Relaxed surfaces of Hg2InLiS4 (Pmn21)

Miller indices refer to the conventional cell with roughly a = 8.1 Å, b = 7.0 Å, c = 6.6 Å. A slab's termination, or an adsorbate's site, needn't be the most stable one. Unless it was free, the lattice is the bulk crystal's, which may come from another functional.

A (010) slab (8 Hg, 4 In, 4 Li and 16 S atoms), relaxed in r2SCAN+rVV10:
32
Lattice="6.6641 0 0 0 8.1808 0 0 0 25.9898" pbc="T T F"
S 4.01 2.03 6.961
S 4.01 6.15 6.961
Hg 6.259 2.011 7.783
Hg 6.259 6.169 7.783
In 3.36 4.09 8.109
Li 3.426 0 8.163
S 0.892 4.09 8.44
S 0.985 0 8.456
S 4.337 4.09 10.437
S 4.307 0 10.49
Li 0.088 4.09 10.717
In 0.104 0 10.798
Hg 3.414 2.08 11.678
Hg 3.414 6.101 11.678
S 0.853 2.087 11.851
S 0.853 6.094 11.851
S 4.185 2.004 14.139
S 4.185 6.177 14.139
Hg 0.082 2.01 14.312
Hg 0.082 6.171 14.312
In 3.436 4.09 15.192
Li 3.42 0 15.273
S 0.974 4.09 15.5
S 1.005 0 15.553
S 4.317 4.09 17.534
S 4.224 0 17.55
Li 0.094 4.09 17.827
In 0.028 0 17.881
Hg 2.927 2.079 18.207
Hg 2.927 6.102 18.207
S 0.678 2.06 19.029
S 0.678 6.121 19.029

A (110) slab (8 Hg, 4 In, 4 Li and 16 S atoms), relaxed in r2SCAN+rVV10:
32
Lattice="6.6641 0 0 0 10.7887 0 0 0 24.1076" pbc="T T F"
S 0.963 10.215 7.137
S 4.059 7.375 7.502
Li 3.181 9.615 7.581
Hg 6.177 8.414 7.679
S 0.811 3.134 8.399
S 4.27 0.637 8.844
In 0.102 0.848 8.945
Hg 3.144 2.847 9.135
S 0.91 7.025 9.69
In 3.353 6.84 9.789
Hg 0.108 4.735 10.286
S 4.203 4.606 10.501
Hg 3.379 10.616 11.193
S 0.813 10.747 11.158
Li 0.112 8.415 11.441
S 4.347 8.319 11.526
S 1.015 3.953 12.582
Li 3.444 3.858 12.666
S 4.145 1.526 12.95
Hg 0.047 1.657 12.915
S 0.871 7.666 13.606
Hg 3.44 7.537 13.822
In 0.021 5.433 14.319
S 4.242 5.248 14.417
Hg 6.476 9.426 14.972
In 3.434 0.636 15.163
S 0.938 0.847 15.263
S 4.143 9.138 15.708
Hg 2.845 3.858 16.428
Li 6.513 2.658 16.526
S 0.727 4.898 16.605
S 4.295 2.058 16.97

A (120) slab (16 Hg, 8 In, 8 Li and 32 S atoms), relaxed in r2SCAN+rVV10:
64
Lattice="6.6641 0 0 0 17.8094 0 0 0 28.2854" pbc="T T F"
S 4.021 4.391 6.997
Hg 6.089 5.411 7.435
S 0.936 7.23 7.443
Li 3.109 6.45 7.795
S 4.108 0.697 8.72
In 3.375 3.018 8.948
S 0.955 3.462 9.027
Hg 6.324 1.445 9.225
S 4.261 7.908 9.428
In 0.095 8.066 9.593
S 0.794 10.413 9.772
S 4.048 14.807 10.146
Hg 3.143 9.927 10.373
Li 3.436 17.144 10.584
Hg 6.241 15.512 10.745
S 1.02 17.473 10.744
S 4.37 4.082 11.019
Li 0.147 4.242 11.164
Hg 3.405 6.374 11.388
S 0.842 6.551 11.418
Hg 0.072 11.309 12.063
In 3.34 13.616 12.149
S 4.161 11.246 12.187
S 0.88 13.706 12.204
S 4.315 0.352 12.679
In 0.12 0.521 12.907
Hg 3.43 2.727 12.966
S 0.868 2.86 13.049
S 4.171 7.52 13.565
Hg 0.082 7.551 13.64
Li 3.417 9.828 13.991
S 0.986 9.901 14.003
S 4.318 14.444 14.282
Li 0.085 14.517 14.294
Hg 3.414 16.795 14.645
S 0.839 16.825 14.72
S 4.2 3.675 15.236
Hg 0.098 3.808 15.319
In 3.452 6.014 15.378
S 0.983 6.183 15.606
S 4.212 10.639 16.081
In 0.007 10.729 16.136
S 0.829 13.099 16.099
Hg 3.404 13.036 16.223
Hg 0.073 0.162 16.897
S 4.174 17.794 16.867
Li 3.479 2.293 17.122
S 1.038 2.454 17.267
S 4.353 6.872 17.542
Hg 2.908 8.833 17.541
Li 0.104 7.201 17.702
Hg 6.475 14.418 17.912
S 0.716 9.538 18.139
S 4.126 13.932 18.514
In 3.427 16.279 18.692
S 0.929 16.437 18.857
Hg 2.992 5.091 19.06
S 4.287 3.074 19.258
In 0.042 3.517 19.337
S 0.776 5.838 19.565
Li 6.441 0.086 20.491
S 4.268 17.115 20.842
Hg 2.757 1.125 20.851
S 0.689 2.144 21.288

A (100) slab (8 Hg, 4 In, 4 Li and 16 S atoms), relaxed in r2SCAN+rVV10 with the first 16 atoms held:
32
Lattice="6.6641 0 0 0 7.0336 0 0 0 28.6893" pbc="T T F"
S 4.194 1.084 11.26
In 6.661 1.194 11.26
S 0.936 5.942 11.26
Li 3.346 5.868 11.26
S 0.755 2.292 13.338
Hg 3.311 2.308 13.32
S 4.087 4.742 13.273
Hg 6.643 4.725 13.291
S 4.269 1.092 15.351
Li 0.014 1.165 15.351
In 3.329 5.84 15.351
S 0.862 5.949 15.351
S 0.755 2.292 17.363
Hg 3.311 2.308 17.381
S 4.087 4.742 17.429
Hg 6.643 4.725 17.411
S 4.198 1.17 6.993
S 0.864 5.767 6.973
Li 6.52 0.867 7.439
In 3.098 6.203 7.671
Hg 3.376 2.277 9.108
Hg 0.073 4.774 9.133
S 0.774 2.276 9.186
S 4.142 4.723 9.297
In 6.643 1.112 19.396
S 4.169 1.214 19.524
S 0.912 5.873 19.491
Li 3.351 5.986 19.458
Hg 3.057 3.048 21.005
Hg 6.215 4.281 21.143
S 0.79 2.202 21.488
S 4.044 5.141 21.615
